Relaxed structures from a DFT study of the aqueous cleavage of the Si-Si bond of SiH2(OH)-Si(SiH3)(GeH3)2 (a cluster model of SiGe) by HF2⁻; 3 further explicit waters

They can include metastable forms and fragments. Learned potentials proposed many of the starting structures.

The reactants' complex (2 F, 2 Ge, 19 H, 4 O and 3 Si atoms, charge -1, singlet), relaxed in B3LYP-D4 in a continuum of water:
30
pbc="F F F"
O -0.34 -0.931 1.133
Si -0.507 0.642 1.65
Si 0.178 2.143 -0.016
Si 2.51 2.344 -0.03
Ge -0.569 1.319 -2.136
Ge -0.795 4.289 0.407
F -1.011 -4.585 -0.261
F 1.082 -4.15 -1.072
O -2.187 -2.132 -0.7
O 1.695 -1.64 -0.387
O -0.814 -3.483 2.263
H 0.459 -1.179 0.575
H 0.262 0.865 2.905
H -1.949 0.816 1.96
H 3.158 1.037 -0.317
H 2.999 2.826 1.29
H 2.944 3.316 -1.069
H -2.082 1.019 -2.101
H 0.173 0.019 -2.512
H -0.307 2.359 -3.246
H -0.377 4.817 1.796
H -0.336 5.309 -0.656
H -2.335 4.203 0.365
H 0.07 -4.378 -0.686
H -1.848 -3.047 -0.604
H -1.625 -1.623 -0.081
H 1.494 -2.562 -0.68
H 1.635 -1.099 -1.19
H -0.669 -2.554 1.989
H -0.908 -3.957 1.41

The products' complex (2 F, 2 Ge, 19 H, 4 O and 3 Si atoms, charge -1, singlet), relaxed in B3LYP-D4 in a continuum of water:
30
pbc="F F F"
O 0.083 2.582 0.325
Si -1.564 2.543 0.723
Si 0.294 -1.279 0.689
Si 0.917 -3.24 -0.431
Ge -1.229 -1.789 2.459
Ge 2.236 -0.217 1.588
F -1.931 2.549 -1.004
F -1.187 2.53 2.431
O 1.509 1.581 -1.768
O -2.375 0.297 -2.507
O 0.258 -0.404 -3.175
H 0.733 0.308 -2.675
H -2.279 3.837 0.871
H -2.266 1.243 0.857
H 1.953 -2.963 -1.461
H 1.479 -4.221 0.536
H -0.252 -3.868 -1.103
H -0.635 -2.881 3.374
H -1.516 -0.546 3.326
H -2.573 -2.31 1.905
H 3.233 0.17 0.473
H 1.871 1.063 2.368
H 2.962 -1.174 2.558
H 0.953 1.927 -1.023
H -2.23 1.094 -1.956
H -0.372 -0.371 -0.273
H 0.659 2.538 1.104
H 2.289 1.206 -1.332
H -1.47 0.019 -2.77
H 0.45 -0.226 -4.107

An intermediate (2 F, 2 Ge, 19 H, 4 O and 3 Si atoms, charge -1, singlet), relaxed in B3LYP-D4 in a continuum of water:
30
pbc="F F F"
O -0.361 -0.134 2.514
Si 1.079 0.304 1.473
Si 0.324 -0.913 -0.414
Si 1.103 -0.208 -2.507
Ge 1.166 -3.147 -0.193
Ge -2.047 -1.141 -0.654
F 2.548 0.825 0.5
F -0.961 -2.295 3.268
O -1.084 2.741 -0.639
O -2.277 1.676 1.629
O 1.679 3.064 -0.724
H -0.694 -1.326 2.908
H 1.984 -0.43 2.396
H 0.793 1.746 1.676
H 2.585 -0.083 -2.548
H 0.526 1.105 -2.906
H 0.712 -1.191 -3.557
H 0.784 -4.026 -1.407
H 2.71 -3.151 -0.095
H 0.627 -3.852 1.072
H -2.381 -2.259 -1.671
H -2.697 0.156 -1.192
H -2.755 -1.502 0.669
H 2.095 2.264 -0.327
H -1.311 2.12 -1.347
H -1.839 2.057 0.829
H -3.081 1.255 1.29
H -1.147 0.41 2.272
H -0.101 2.829 -0.683
H 2.022 3.108 -1.629

An intermediate (2 F, 2 Ge, 19 H, 4 O and 3 Si atoms, charge -1, singlet), relaxed in B3LYP-D4 in a continuum of water:
30
pbc="F F F"
O -2.311 -0.414 -1.131
Si -3.092 -0.516 0.295
Si 1.604 0.337 0.624
Si 3.226 0.826 2.26
Ge -0.097 1.726 1.632
Ge 0.962 -1.772 1.615
F -4.194 -1.715 0.207
F 0.992 -1.111 -3.706
O -0.708 -2.302 -1.972
O 1.207 0.987 -2.615
O -1.292 1.904 -2.246
H -1.683 -1.142 -1.442
H -3.853 0.728 0.493
H -2.217 -0.889 1.42
H 4.446 -0.031 2.118
H 3.726 2.233 2.153
H 2.822 0.674 3.696
H -0.532 1.392 3.093
H 0.331 3.224 1.684
H -1.437 1.761 0.841
H 2.182 -2.728 1.781
H 0.307 -1.724 3.029
H -0.045 -2.606 0.766
H 1.473 0.783 -1.67
H -0.06 -1.925 -2.61
H -0.183 -2.57 -1.199
H 0.29 1.375 -2.524
H 1.095 -0.163 -3.228
H -1.706 1.107 -1.84
H -1.254 2.549 -1.523
